Relaxed surfaces of CsAs5Cu9Ca2 (P-6m2)

Miller indices refer to the conventional cell with roughly a = 4.1 Å, c = 20.7 Å. A slab's termination, or an adsorbate's site, needn't be the most stable one. Unless it was free, the lattice is the bulk crystal's, which may come from another functional.

A (0001) slab (10 As, 4 Ca, 2 Cs and 18 Cu atoms), relaxed in r2SCAN:
34
Lattice="4.1197 0 0 0 7.1356 0 0 0 37.1892" pbc="T T F"
Cs 0 0.049 8.435
As 2.06 1.212 10.93
As 0 4.727 10.877
Cu 0 2.378 11.449
Cu 2.06 5.941 11.428
Cu 2.06 3.578 12.21
Cu 0 7.121 12.233
Cu 0 4.746 13.303
Cu 2.06 1.193 13.351
Cu 0 2.379 14.219
Cu 2.06 5.939 14.173
As 2.06 3.566 14.726
As 0 7.132 14.729
Ca 2.06 1.185 16.591
Ca 0 4.756 16.581
As 0 2.375 18.596
Cu 2.06 3.565 18.593
As 2.06 5.943 18.593
Cu 0 7.132 18.596
Ca 2.06 1.188 20.609
Ca 0 4.753 20.599
As 2.06 3.564 22.461
As 0 7.134 22.463
Cu 0 2.372 23.016
Cu 2.06 5.947 22.97
Cu 0 4.761 23.838
Cu 2.06 1.178 23.886
Cu 0 0.01 24.979
Cu 2.06 3.553 24.956
Cu 2.06 5.945 25.74
Cu 0 2.373 25.761
As 2.06 1.159 26.312
As 0 4.78 26.259
Cs 2.06 3.617 28.754

A (0001) slab with As4CsCu8 beyond the crystal's formula (9 As, 2 Ca, 2 Cs and 17 Cu atoms), relaxed in r2SCAN:
30
Lattice="4.1197 0 0 -2.0599 3.5678 0 0 0 50.2942" pbc="T T F"
As 0 0 8.109
Cu 0 2.379 8.712
Cu 2.06 1.189 9.497
Cu 0 0 10.557
Cu 0 2.379 11.357
As 2.06 1.189 11.979
Cs 0 0 14.684
As 2.06 1.189 17.471
Cu 0 2.379 17.985
Cu 0 0 18.782
Cu 2.06 1.189 19.891
Cu 0 2.379 20.756
As 0 0 21.287
Ca 2.06 1.189 23.14
Cu 0 0 25.147
As 0 2.379 25.147
Ca 2.06 1.189 27.154
As 0 0 29.008
Cu 0 2.379 29.539
Cu 2.06 1.189 30.403
Cu 0 0 31.512
Cu 0 2.379 32.309
As 2.06 1.189 32.823
Cs 0 0 35.611
As 2.06 1.189 38.315
Cu 0 2.379 38.937
Cu 0 0 39.737
Cu 2.06 1.189 40.797
Cu 0 2.379 41.582
As 0 0 42.185

A (0001) slab with As5Ca2Cu9 beyond the crystal's formula (10 As, 4 Ca, 1 Cs and 18 Cu atoms), relaxed in r2SCAN:
33
Lattice="4.1197 0 0 -2.0599 3.5678 0 0 0 52.4956" pbc="T T F"
As 2.06 1.189 8.066
Cu 0 2.379 8.652
Cu 0 0 9.407
Cu 2.06 1.189 10.481
Cu 0 2.379 11.36
As 0 0 11.945
Ca 2.06 1.189 13.779
Cu 0 0 15.792
As 0 2.379 15.818
Ca 2.06 1.189 17.807
As 0 0 19.682
Cu 0 2.379 20.207
Cu 2.06 1.189 21.072
Cu 0 0 22.183
Cu 0 2.379 22.981
As 2.06 1.189 23.496
Cs 0 0 26.248
As 2.06 1.189 29
Cu 0 2.379 29.515
Cu 0 0 30.313
Cu 2.06 1.189 31.424
Cu 0 2.379 32.289
As 0 0 32.814
Ca 2.06 1.189 34.688
Cu 0 0 36.704
As 0 2.379 36.678
Ca 2.06 1.189 38.716
As 0 0 40.55
Cu 0 2.379 41.135
Cu 2.06 1.189 42.015
Cu 0 0 43.088
Cu 0 2.379 43.844
As 2.06 1.189 44.43
